Relaxed crystal structures

Dy2NiIr (P21/m), relaxed in r2SCAN:
{"group": "P2_1/m", "cell": {"a": 5.591, "b": 4.052, "c": 7.684, "beta": 110.14}, "sites": [["Dy", "2e", 0.2133, 0.25, 0.4313], ["Dy", "2e", 0.2154, 0.25, 0.926], ["Ni", "2e", 0.651, 0.25, 0.79], ["Ir", "2e", 0.6458, 0.25, 0.2846]]}

Ni3Ir2 (I4/mmm), relaxed in r2SCAN:
{"group": "I4/mmm", "cell": {"a": 2.636, "c": 17.443}, "sites": [["Ni", "2a", 0, 0, 0], ["Ni", "4e", 0, 0, 0.2029], ["Ir", "4e", 0, 0, 0.3979]]}

Ni3Rh2 (Immm), relaxed in r2SCAN:
{"group": "Immm", "cell": {"a": 2.602, "b": 3.61, "c": 12.872}, "sites": [["Ni", "2a", 0, 0, 0], ["Ni", "4i", 0, 0, 0.2006], ["Rh", "4i", 0, 0, 0.3968]]}

Co2Ni7 (P-31m), relaxed in r2SCAN:
{"group": "P-31m", "cell": {"a": 4.256, "c": 6.049}, "sites": [["Co", "2c", "1/3", "2/3", 0], ["Ni", "1a", 0, 0, 0], ["Ni", "6k", 0.3355, 0, 0.3322]]}

Co7Ni3 (Amm2), relaxed in r2SCAN:
{"group": "Amm2", "cell": {"a": 4.001, "b": 12.438, "c": 4.261}, "sites": [["Ni", "2a", 0, 0, 0], ["Co", "4d", 0, 0.1996, 0.002], ["Co", "4d", 0, 0.4018, 0.0019], ["Co", "2b", 0.5, 0, 0.341], ["Ni", "4e", 0.5, 0.2007, 0.3394], ["Co", "4e", 0.5, 0.3995, 0.3387]]}
